Relaxed surfaces of TaNbS4 (Pmmn)

Miller indices refer to the conventional cell with roughly a = 12.3 Å, b = 3.3 Å, c = 5.8 Å. A slab's termination, or an adsorbate's site, needn't be the most stable one. Unless it was free, the lattice is the bulk crystal's, which may come from another functional.

A (100) slab (4 Nb, 16 S and 4 Ta atoms), relaxed in r2SCAN+D4:
24
Lattice="3.336 0 0 0 11.5641 0 0 0 24.194" pbc="T T F"
S 0.834 3.362 7.447
S 0.834 9.144 7.447
S 2.502 0.493 7.465
S 2.502 6.275 7.465
Ta 0.834 1.467 9.016
Nb 2.502 4.336 9.017
Ta 0.834 7.249 9.016
Nb 2.502 10.118 9.017
S 2.502 0.493 10.561
S 0.834 3.362 10.579
S 2.502 6.275 10.561
S 0.834 9.144 10.579
S 2.502 2.42 13.615
S 0.834 5.289 13.633
S 2.502 8.202 13.615
S 0.834 11.071 13.633
Nb 0.834 1.446 15.177
Ta 2.502 4.315 15.178
Nb 0.834 7.228 15.177
Ta 2.502 10.097 15.178
S 2.502 2.42 16.747
S 0.834 5.289 16.729
S 2.502 8.202 16.747
S 0.834 11.071 16.729
